Relaxed crystal structures

TiCrC2 (R-3m), no spin, relaxed in r2SCAN:
{"group": "R-3m", "cell": {"a": 2.949, "c": 14.534}, "sites": [["Ti", "3a", 0, 0, 0], ["Cr", "3b", 0, 0, 0.5], ["C", "6c", 0, 0, 0.2457]]}
